Relaxed surfaces of WTl2O6 (P321)

Miller indices refer to the conventional cell with roughly a = 9.1 Å, c = 5.0 Å. A slab's termination, or an adsorbate's site, needn't be the most stable one. Unless it was free, the lattice is the bulk crystal's, which may come from another functional.

A (10-11) slab (54 O, 18 Tl and 9 W atoms), relaxed in r2SCAN with the first 32 atoms held:
81
Lattice="9.1132 0 0 4.5566 9.3376 0 0 0 27.4725" pbc="T T F"
O 5.962 8.874 11.588
O 3.236 4.585 11.704
Tl 6.561 6.667 11.685
O 12.349 8.749 11.667
O 5.962 4.46 11.783
O 8.875 8.745 12.044
Tl 2.808 1.223 12.176
Tl 10.389 4.799 12.867
O 4.471 2.527 13.005
O 10.316 2.506 13.019
W 4.557 4.44 13.086
O 4.849 6.346 13.186
O 10.587 6.935 13.188
O 7.618 2.078 13.289
O 7.877 6.587 13.408
W 9.113 8.001 13.794
Tl 12.611 8.001 13.794
O 3.32 0.076 14.18
O 3.061 4.586 14.299
O 0.292 0.317 14.403
O 10.587 9.066 14.4
W 9.113 2.224 14.503
O 9.028 4.137 14.583
O 5.759 4.157 14.57
Tl 5.833 1.864 14.722
Tl 7.364 5.44 15.413
O 8.875 7.256 15.545
O 1.406 2.204 15.806
O 7.793 2.079 15.885
O 12.349 7.252 15.922
Tl 6.561 9.334 15.903
O 5.962 7.127 16.001
O 6.168 6.489 7.013
O 3.177 1.962 7.544
O 5.866 2.438 7.496
Tl 6.226 4.526 7.478
O 8.981 6.242 7.822
Tl 7.335 7.897 8.148
O 9.039 9.317 8.621
W 4.555 1.925 8.718
O 5.759 9.298 8.745
Tl 1.375 2.131 8.844
O 10.58 4.248 8.814
O 4.657 3.974 8.968
O 7.823 4.055 9.032
O 12.208 8.604 9.109
W 9.107 5.341 9.351
Tl 3.381 5.435 9.695
O 7.998 6.801 10.057
O 4.973 7.006 10.083
O 5.849 1.529 10.181
O 3.214 2.051 10.151
O 10.648 6.413 10.154
W 4.453 8.864 10.243
O 8.99 1.478 10.306
Tl 10.299 8.58 10.364
Tl 7.394 2.83 11.129
O 8.942 4.524 11.244
Tl 2.927 3.768 16.361
O 4.483 2.165 16.492
Tl 10.34 7.603 17.159
W 4.453 7.027 17.291
O 7.613 4.533 17.403
O 4.54 5.174 17.363
O 8.08 9.284 17.454
O 10.618 4.956 17.558
O 5.11 8.909 17.624
O 6.142 0.363 17.715
Tl 8.098 1.125 17.863
W 4.464 1.462 18.376
W 9.053 4.526 18.49
O 12.295 7.394 18.487
O 3.277 2.714 18.645
O 9.316 2.722 18.574
O 9.102 6.609 18.595
O 5.823 6.647 19.046
O 5.96 2.503 19.091
Tl 5.931 4.554 19.118
Tl 7.495 7.961 19.133
O 4.072 0.355 19.808
O 8.261 4.751 20.075

A (10-10) slab (36 O, 12 Tl and 6 W atoms), relaxed in r2SCAN:
54
Lattice="4.9902 0 0 0 9.1132 0 0 0 31.0417" pbc="T T F"
O 3.971 0.184 7.314
O 1.603 8.02 7.657
O 1.804 1.678 8.345
W 2.768 0.081 8.512
Tl 0.387 7.035 9.029
Tl 2.777 3.114 9.527
O 3.478 7.641 9.536
O 4.038 4.712 9.842
O 3.686 1.136 9.986
O 1.313 8.61 10.442
O 1.255 5.652 10.458
O 1.128 3.039 11.001
W 0.063 4.509 11.507
Tl 0.147 0.962 11.572
Tl 2.519 7.201 11.568
O 3.886 3.162 12.084
O 4.023 5.917 12.362
O 3.608 8.865 12.743
O 1.1 4.804 13.072
O 1.384 1.345 13.367
O 1.389 7.743 13.546
Tl 2.511 3.286 13.763
W 2.528 0.02 14.246
Tl 4.977 6.321 14.549
O 3.57 1.539 14.779
O 3.584 4.707 15.177
O 3.595 7.948 15.282
O 1.395 3.391 15.76
O 1.406 0.15 15.864
O 1.42 6.096 16.262
Tl 0.014 1.764 16.492
W 2.463 4.577 16.796
Tl 2.479 7.843 17.278
O 3.601 3.187 17.496
O 3.606 5.902 17.674
O 3.89 0.247 17.969
O 1.382 4.309 18.299
O 0.967 1.361 18.68
O 1.104 7.719 18.958
Tl 2.471 2.645 19.474
Tl 4.844 5.519 19.47
W 4.927 9.066 19.534
O 3.862 7.595 20.04
O 3.736 1.096 20.584
O 3.678 4.054 20.6
O 1.305 5.693 21.056
O 0.952 0.155 21.199
O 1.512 3.085 21.506
Tl 2.213 7.671 21.515
Tl 4.603 2.478 22.012
W 2.222 4.638 22.53
O 3.187 6.235 22.697
O 3.387 3.464 23.384
O 1.019 4.74 23.727

A (10-11) slab (54 O, 18 Tl and 9 W atoms), relaxed in r2SCAN with the first 32 atoms held:
81
Lattice="9.1132 0 0 4.5566 9.3376 0 0 0 27.3748" pbc="T T F"
O 5.962 6.207 11.472
O 3.236 1.918 11.588
Tl 6.561 4 11.569
O 3.236 6.082 11.551
O 5.962 1.793 11.667
O 8.875 6.078 11.928
Tl 7.364 7.894 12.059
Tl 1.276 2.132 12.75
O 5.759 9.177 12.902
O 9.028 9.198 12.889
W 4.557 1.773 12.969
O 4.849 3.679 13.07
O 10.587 4.268 13.072
O 12.175 8.749 13.173
O 7.877 3.92 13.292
Tl 3.497 5.334 13.678
W 9.113 5.334 13.678
O 7.877 6.747 14.064
O 3.061 1.919 14.183
O 10.587 6.399 14.284
O 4.849 6.988 14.286
W 4.557 8.894 14.387
O 5.759 1.491 14.454
O 9.028 1.47 14.467
Tl 10.389 8.535 14.606
Tl 7.364 2.774 15.297
O 8.875 4.589 15.429
O 5.962 8.874 15.689
O 3.236 4.585 15.806
Tl 6.561 6.667 15.787
O 12.349 8.749 15.768
O 5.962 4.46 15.885
O 10.572 8.687 7.331
O 7.854 8.609 7.493
O 8.639 3.671 7.695
Tl 7.463 5.353 8.263
O 1.359 1.598 8.507
O 5.78 6.513 8.526
W 9.392 8.761 8.573
Tl 6.075 8.754 8.691
O 4.735 1.266 8.814
O 9.089 6.729 8.751
O 7.762 1.361 8.967
O 3.105 5.949 8.987
W 9.01 2.582 9.163
Tl 3.384 2.691 9.528
O 10.667 3.692 9.901
O 4.964 4.329 9.951
O 8.084 4.122 10.054
W 4.45 6.185 10.127
O 4.52 8.118 10.074
O 10.47 8.293 10.138
O 7.735 8.743 10.12
Tl 10.318 5.844 10.3
Tl 7.455 0.182 11.052
O 9.003 1.831 11.062
Tl 2.885 1.154 16.289
O 9.005 8.848 16.33
Tl 10.345 4.828 17.015
O 1.344 2.363 17.228
W 4.462 4.479 17.226
O 7.75 1.967 17.256
O 4.492 2.547 17.269
O 8.104 6.535 17.296
O 4.987 6.348 17.422
O 10.671 6.98 17.481
Tl 12.52 7.978 17.804
W 9.036 8.066 18.178
O 3.116 4.741 18.361
O 7.761 9.295 18.455
O 0.168 0.066 18.618
Tl 6.068 1.89 18.626
O 9.208 3.993 18.672
W 9.354 1.977 18.768
O 5.762 4.138 18.834
O 10.474 9.057 18.881
Tl 7.5 5.242 19.028
O 8.592 7.024 19.669
O 7.839 2.126 19.855
O 1.439 1.907 20.039
Tl 6.386 8.826 20.519

A (11-21) slab (72 O, 24 Tl and 12 W atoms), relaxed in r2SCAN with the first 44 atoms held:
108
Lattice="10.39 0 0 -1.5999 10.2661 0 0 0 27.8735" pbc="T T F"
W 7.588 0.773 11.533
W -0.398 7.625 11.542
O 4.065 6.268 11.578
O 2.708 2.276 11.673
O -0.672 5.718 11.686
O 5.39 9.244 11.836
Tl 7.861 4.524 11.929
Tl 3.26 8.464 11.929
O 1.358 7.256 12.214
O 5.567 4.096 12.315
Tl 0.863 1.008 12.438
O 9.173 0.229 12.493
Tl 4.714 2.108 12.48
Tl 1.357 4.983 12.48
O 6.606 6.195 13.036
Tl 7.111 8.305 13.018
O 2.523 10.229 13.059
O 6.807 1.447 13.165
O 0.305 3.077 13.188
W 4.793 5.598 13.22
O -1.033 7.98 13.316
O 3.19 4.612 13.579
O 4.228 7.345 13.774
O 8.303 4.028 14.1
O 1.757 0.402 14.379
O 0.382 5.299 14.538
O 4.047 2.005 14.667
W 3.598 0.158 14.907
W -0.405 3.572 14.898
O 6.462 9.067 14.943
O 5.104 5.075 15.038
O 1.725 8.517 15.051
O 9.387 1.777 15.201
Tl 7.256 0.997 15.294
Tl -0.132 7.323 15.294
O 3.755 10.055 15.579
O 7.964 6.895 15.68
Tl 3.26 3.807 15.803
Tl 7.111 4.907 15.845
Tl 3.753 7.782 15.845
O 1.18 3.028 15.858
Tl 0.718 0.838 16.383
O 6.52 2.762 16.424
O -1.387 8.995 16.401
O 6.708 4.769 6.815
O 1.831 8.558 7.429
O 4.163 10.042 7.765
O 7.658 2.749 8.135
O 8.005 6.827 8.054
O 9.515 4.501 8.23
W 7.729 5.058 8.166
O 1.697 3.39 8.272
W 3.405 8.502 8.348
O 8.638 10.036 8.264
O 2.984 6.471 8.36
Tl 5.841 1.785 8.744
Tl 0.221 9.461 8.736
Tl 0.999 5.549 8.781
O 5.112 7.67 8.774
Tl 9.423 1.898 8.897
O 3.024 1.06 8.983
Tl 7.172 8.55 9.124
O 4.287 3.268 9.421
Tl 4.477 5.457 9.599
O 0.109 7.384 9.636
O 8.025 0.259 9.744
W 2.416 2.611 9.728
O 6.757 4.971 9.736
O 2.765 8.985 9.906
O 0.685 1.909 10.229
O 2.074 4.549 10.457
O 5.807 1.143 10.803
O 8.112 7.783 11.004
O 8.272 2.484 11.086
O -0.058 9.429 11.16
O 9.2 4.261 16.481
O 2.739 5.951 16.614
W 7.185 8.38 16.623
O 2.899 0.464 16.656
O 5.604 7.382 16.9
O 6.567 10.129 17.169
O 0.275 6.718 17.513
O 4.193 2.996 17.571
O 2.815 8.171 17.943
O 6.394 4.772 17.976
O 0.193 1.795 18.387
W 6.07 2.74 18.364
W 1.937 6.388 18.388
O 7.526 8.024 18.414
O 5.792 0.868 18.615
Tl 9.472 4.104 18.665
O 1.208 4.553 18.747
Tl 2.088 10.006 18.662
O 7.8 2.698 18.914
Tl 5.675 6.324 19.093
O 3.423 5.536 19.239
Tl 5.844 9.736 19.241
Tl 3.009 3.37 19.406
Tl -0.932 7.466 19.522
O 2.645 1.266 19.653
O -0.285 9.451 19.682
W 0.465 0.863 19.925
O 5.265 3.302 19.875
O 8.607 5.657 19.869
O 1.363 7.23 19.855
O 5.154 7.987 20.161
O 9.203 0.253 20.283
O 0.731 1.984 21.208

A (11-20) slab (54 O, 18 Tl and 9 W atoms), relaxed in r2SCAN with the first 27 atoms held:
81
Lattice="4.9902 0 0 0 15.7845 0 0 0 27.6065" pbc="T T F"
Tl 0 3.029 11.927
Tl 0 12.756 11.927
O 1.398 4.736 12.18
O 3.592 11.049 12.18
O 3.909 0.988 12.439
O 3.592 6.122 12.355
O 1.398 9.662 12.355
O 1.082 14.796 12.439
Tl 0 7.892 12.616
O 1.082 1.565 13.437
O 3.909 14.22 13.437
O 3.592 3.688 13.59
O 1.398 12.097 13.59
W 0 0 13.675
W 2.502 5.262 13.675
W 2.488 10.523 13.675
O 1.398 6.819 13.968
O 3.592 8.965 13.968
O 1.398 4.229 14.878
O 3.592 11.555 14.878
Tl 2.495 2.21 14.951
Tl 2.495 13.574 14.951
O 3.909 0.576 15.15
O 3.592 5.974 15.081
O 1.398 9.81 15.081
O 1.082 15.208 15.15
Tl 2.495 7.892 15.68
O 3.647 3.04 7.578
O 1.344 12.745 7.578
O 1.415 1.542 7.774
O 0.755 6.653 7.817
O 4.235 9.132 7.817
O 3.575 14.242 7.774
Tl 4.649 4.804 8.033
Tl 0.341 10.981 8.033
Tl 0 0 8.267
O 3.551 6.535 8.84
O 1.439 9.25 8.84
W 2.438 2.507 8.939
W 2.552 13.277 8.939
O 1.509 4.103 8.975
W 0 7.892 8.973
O 3.481 11.682 8.975
O 3.631 1.08 9.496
O 1.359 14.704 9.496
O 3.741 3.76 10.193
O 1.25 12.024 10.193
O 1.512 1.959 10.536
Tl 2.477 5.665 10.452
O 0.992 7.229 10.512
O 3.998 8.555 10.512
Tl 2.514 10.12 10.452
O 3.478 13.826 10.536
Tl 2.495 0 11.173
Tl 4.978 4.894 16.458
Tl 0.012 10.891 16.458
O 3.523 3.222 16.745
O 1.467 12.563 16.745
O 1.42 1.741 16.944
O 3.57 14.043 16.944
O 1.092 6.9 17.019
O 3.898 8.884 17.019
Tl 0 0 17.137
O 3.905 6.377 18.012
O 1.085 9.408 18.012
O 1.18 4.094 18.118
O 3.81 11.69 18.118
W 2.522 2.65 18.251
W 0 7.892 18.313
W 2.468 13.135 18.251
O 3.749 1.214 18.479
O 1.241 14.571 18.479
Tl 2.269 5.665 19.303
Tl 2.721 10.12 19.303
O 3.323 3.871 19.432
O 1.667 11.914 19.432
O 1.571 1.763 19.754
O 1.086 7.261 19.755
O 3.904 8.524 19.755
O 3.419 14.022 19.754
Tl 2.495 0 19.997

A (01-11) slab (54 O, 18 Tl and 9 W atoms), relaxed in r2SCAN with the first 30 atoms held:
81
Lattice="9.1132 0 0 -4.5566 9.3376 0 0 0 27.2567" pbc="T T F"
O 1.236 2.409 11.275
Tl 1.749 0.107 11.451
O 4.264 2.507 11.588
Tl 2.552 4 11.941
O 4.264 5.493 12.295
Tl 1.749 7.894 12.432
O 1.236 5.591 12.608
O 6.052 0.746 12.701
O -1.474 5.243 12.828
O 0.085 0.297 12.985
O 3.354 0.318 12.972
Tl 7.837 2.132 13.122
W 4.557 1.78 13.353
O 5.877 3.091 13.814
O 3.151 2.966 13.893
O 0.238 3.433 13.972
W 0 5.334 14.05
Tl 5.616 5.334 14.05
O 0.238 7.234 14.128
O 3.151 7.702 14.207
O -3.236 7.577 14.286
W 4.557 8.887 14.747
Tl -1.276 8.535 14.978
O 4.642 1.033 15.116
O 7.911 1.012 15.129
O -1.474 5.424 15.272
O 1.495 0.584 15.399
O 1.236 5.076 15.493
Tl 1.749 2.774 15.669
O 4.264 5.174 15.806
O -0.633 9.242 7.398
O 4.438 3.075 8.196
O 1.325 3.263 8.236
O 1.68 7.42 8.158
Tl 2.864 1.719 8.275
O 7.715 2.837 8.529
Tl 1.635 5.371 8.453
O -0.773 6.787 8.603
O 4.625 7.109 8.877
W -0.014 8.395 8.853
Tl 3.336 8.814 9.053
O 5.996 0.36 9.243
O 0.468 0.954 9.269
W -0.083 2.743 9.687
O 3.231 0.167 9.792
Tl 5.689 2.71 9.802
O 3.196 5.11 10.035
O 0.253 4.551 10.089
O 5.994 5.027 10.145
W 4.631 6.244 10.506
Tl -1.186 6.069 10.8
O 0.283 7.696 10.777
O 7.617 2.49 10.976
O 3.463 7.783 11.059
O -2.99 7.316 11.269
Tl 2.496 6.728 16.139
Tl 6.213 1.119 16.599
O 4.274 8.182 16.552
O 6.081 3.361 17.061
O -1.354 7.931 17.068
O 1.214 8.275 17.069
O 3.318 2.942 17.163
Tl -1.4 4.831 17.311
O 0.159 3.054 17.419
W 4.515 4.407 17.591
O 3.139 5.713 18.029
O 5.829 5.762 18.076
Tl -3.312 7.971 18.068
O 7.641 0.952 18.25
O 0.106 5.954 18.16
W 0.004 7.954 18.607
O 4.709 0.529 18.761
W -0.17 1.988 18.869
O 1.141 0.659 19.136
Tl 3.241 1.887 19.274
O 4.397 3.816 19.312
Tl 1.645 5.164 19.512
O -1.527 7.877 19.537
O 1.209 7.311 19.831
O 1.617 3.094 19.853
O -0.952 2.909 20.101

A (20-21) slab (72 O, 24 Tl and 12 W atoms), relaxed in r2SCAN with the first 43 atoms held:
108
Lattice="9.1132 0 0 4.5566 12.7238 0 0 0 27.1016" pbc="T T F"
O 9.028 4.445 11.401
O 5.759 4.46 11.381
O 3.236 7.827 11.631
O 5.962 7.736 11.747
Tl 7.364 5.95 11.752
W 9.113 2.613 11.959
Tl 5.833 2.347 12.285
O 10.587 10.537 12.252
O 3.32 0.48 12.367
O 4.849 9.98 12.445
O 0.292 0.781 12.497
W 9.113 11.743 12.471
Tl 12.611 11.743 12.471
O 7.877 10.281 12.575
O 6.031 0.225 12.69
Tl 10.389 8.415 12.657
W 4.557 8.148 12.983
O 1.406 3.026 13.195
Tl 2.808 4.812 13.191
O 7.793 2.934 13.311
O 4.471 6.317 13.541
O 10.316 6.302 13.561
O 4.319 3.055 13.668
Tl 2.005 0.976 14.019
O 7.618 5.988 13.958
O 12.175 8.688 14.079
O 8.875 11.62 14.369
O 5.759 8.374 14.477
O 9.028 8.359 14.496
O 12.349 11.742 14.726
Tl 7.364 9.864 14.847
O 5.962 11.65 14.842
W 9.113 6.527 15.055
O 6.031 1.727 15.348
Tl 5.833 6.261 15.38
O 9.406 1.171 15.541
O 3.32 4.395 15.462
W 4.557 2.933 15.566
Tl 8.054 2.933 15.566
O 9.406 4.695 15.592
O 3.32 1.472 15.671
O 6.031 4.139 15.785
Tl 10.389 12.329 15.752
O 5.644 10.949 7.095
O 8.568 7.181 7.556
Tl 7.513 5.36 7.818
O 12.102 11.07 7.792
O 8.983 3.786 8.102
O 9.274 0.535 8.176
W 4.668 11.421 8.408
O 6.082 3.97 8.582
O 3.332 4.093 8.588
O 5.943 0.875 8.658
O 4.799 1.578 8.669
Tl 7.879 2.047 8.749
O 10.723 6.696 9.216
O 10.455 9.116 9.154
O 7.866 9.251 9.211
W 8.997 7.872 9.269
O 4.81 6.271 9.39
Tl 3.334 8.03 9.404
O 4.767 9.559 9.352
Tl 10.642 11.296 9.416
Tl 10.471 4.559 9.559
W 4.644 4.551 9.725
O 7.817 6.345 9.71
O 6.088 11.723 9.873
O 4.464 2.11 10.074
Tl 2.608 0.772 10.214
O 12.476 11.857 10.336
O 1.138 2.375 10.402
O 8.9 11.855 10.561
Tl 6.488 9.781 10.836
O 7.594 2.085 10.935
O 3.156 4.574 11.041
O 8.977 7.755 11.195
W 4.494 12.083 16.064
Tl 11.899 8.863 16.193
O 10.53 6.997 16.317
O 7.753 6.801 16.403
O 4.464 10.265 16.711
O 10.388 10.252 16.7
O 4.308 7.297 16.964
O 7.803 9.977 16.954
Tl 2.176 5.117 17.138
O 12.23 12.671 17.118
O 4.328 2.744 17.418
O 5.748 12.322 17.7
Tl 2.989 0.817 17.772
O 9.329 12.375 17.771
O 7.93 2.869 17.851
Tl 6.099 10.258 18.286
W 9.358 10.276 18.406
O 1.652 2.483 18.609
Tl 7.971 6.999 18.595
O 9.562 5.141 18.717
O 3.711 5.269 18.672
W 4.657 6.9 18.737
O 9.438 8.452 18.757
O 6.088 8.256 18.906
W 9.234 3.347 18.977
O 6.231 5.821 19.149
Tl 6.836 0.323 19.409
O 10.729 10.696 19.411
O 7.96 10.81 19.439
Tl 5.318 3.482 19.568
O 3.634 7.758 19.801
O 8.66 3.038 20.566

A (03-32) slab (108 O, 36 Tl and 18 W atoms), relaxed in r2SCAN with the first 62 atoms held:
162
Lattice="9.1132 0 0 0 21.7547 0 0 0 25.589" pbc="T T F"
O 1.495 14.7 10.849
O 1.236 6.895 10.937
O 7.707 0.061 10.978
Tl 1.749 12.5 11.009
Tl 3.281 16.142 10.993
O 4.794 21.342 10.991
O 1.32 21.709 11.079
O 4.264 7.052 11.226
O 4.642 14.315 11.214
O 7.911 14.333 11.197
W 0 1.329 11.278
Tl 2.552 8.585 11.283
O 4.264 10.118 11.34
W 0 15.841 11.288
Tl 1.059 19.462 11.283
W 4.557 19.462 11.283
O 7.911 2.837 11.368
O 4.642 2.855 11.352
O 1.32 17.216 11.486
Tl 3.281 1.028 11.572
Tl 1.749 4.67 11.557
O 1.236 10.275 11.628
O 7.707 17.109 11.588
O 4.794 17.583 11.575
O 1.495 2.469 11.717
O 7.639 9.976 11.912
O 3.082 19.788 12.464
O 6.052 5.54 12.659
O 5.793 19.489 12.748
Tl 6.305 3.339 12.819
Tl 7.837 6.981 12.804
O 0.238 12.182 12.801
O 3.151 12.656 12.788
O 5.877 12.548 12.89
O 0.085 5.155 13.024
O 3.354 5.173 13.008
O 8.821 19.646 13.036
W 4.557 6.681 13.098
W 0 10.302 13.093
Tl 5.616 10.302 13.093
W 4.557 13.923 13.088
Tl 7.109 21.179 13.093
O 8.821 0.958 13.151
O 0.085 15.449 13.162
O 3.354 15.431 13.179
O 5.877 8.056 13.297
O 5.793 1.115 13.439
O 3.151 7.948 13.399
O 0.238 8.422 13.385
Tl 7.837 13.623 13.383
Tl 6.305 17.265 13.367
O 6.052 15.064 13.527
O 3.082 0.816 13.722
O 7.639 10.628 14.275
O 1.495 18.134 14.469
O 4.794 3.021 14.611
O 7.707 3.495 14.598
O 1.236 10.329 14.558
Tl 1.749 15.934 14.63
Tl 3.281 19.576 14.614
O 1.32 3.388 14.7
O 7.911 17.767 14.818
Tl 3.405 12.55 5.845
O 4.108 15.128 6.416
O 8.467 18.539 6.789
Tl 2.585 8.799 6.955
O 8.245 11.091 6.967
O 1.166 13.14 7.051
Tl 0.381 15.83 7.104
O 4.376 17.947 7.107
O 1.779 20.138 7.334
O 4.377 10.986 7.515
Tl 1.815 1.599 7.605
O 3.744 3.427 7.625
O 8.201 21.297 7.607
O 5.214 21.372 7.586
Tl 3.468 5.458 7.683
W 4.267 16.273 7.712
W 0.047 19.829 7.739
O 4.437 7.214 7.786
W 8.849 12.45 7.844
O 1.491 6.548 7.989
O 7.611 13.77 7.981
Tl 3.869 19.949 8.068
O 7.846 6.384 8.286
O 5.683 15.888 8.796
O 2.815 16.163 8.751
O 6.151 2.31 8.899
O 0.227 8.69 9.041
Tl 6.458 0.144 9.202
W 0.189 6.841 9.215
O 5.81 9.246 9.157
O 3.074 9.421 9.222
Tl 7.748 3.711 9.295
W 4.397 10.684 9.268
O 3.558 1.572 9.397
O 5.708 4.681 9.399
O 8.662 16.274 9.426
O 8.958 19.237 9.444
O 0.003 1.743 9.463
W 4.443 3.221 9.511
Tl 5.79 7.02 9.525
O 0.126 11.858 9.525
Tl 7.088 17.673 9.544
O 6.166 11.62 9.703
O 3.445 12.219 9.691
O 5.829 19.3 9.744
O 0.226 4.905 9.845
Tl 7.744 9.886 9.76
O 3.144 4.488 9.867
Tl 6.283 13.707 9.866
O 3.142 19.156 9.998
O 7.654 7.258 10.657
O 4.185 10.574 14.729
Tl 1.115 1.087 14.841
W 9.09 4.745 14.9
O 7.968 6.335 14.93
Tl 2.283 12.185 14.945
W 4.514 1.162 15.031
O 4.633 6.338 14.987
O 4.243 13.57 14.955
O 4.743 17.948 14.997
W 9.11 19.231 15.001
Tl 1.792 8.046 15.142
O 1.427 20.625 15.096
O 7.827 20.628 15.111
Tl 3.274 4.463 15.266
O 4.807 21.024 15.348
O 1.224 13.918 15.434
O 1.506 5.848 15.494
O 7.603 13.306 15.477
O 3.092 1.494 16.067
Tl 6.309 7.051 16.246
O 3.149 16.138 16.294
Tl 7.688 10.884 16.441
O 5.827 1.311 16.469
W 4.339 10.225 16.473
O 0.045 15.719 16.478
O 9.034 8.624 16.609
O 3.441 8.654 16.621
O 6.072 9.211 16.593
Tl 5.795 13.779 16.574
Tl 7.018 3 16.683
O 8.563 4.427 16.723
W 4.459 17.26 16.715
O 8.64 1.175 16.77
O 9.089 18.988 16.772
O 0.285 11.929 17.027
Tl 6.604 20.603 16.967
O 3.137 11.375 17.065
O 5.704 11.584 17.07
Tl 7.795 17.064 17.091
O 5.648 4.917 17.226
W 0.099 13.818 17.166
O 4.336 4.733 17.313
O 8.47 7.703 17.301
O 5.649 15.905 17.261
O 6.241 18.406 17.34
O 8.359 0.223 17.625
O 3.654 18.411 17.707
O 7.614 13.985 17.994
O 1.231 14.07 18.412
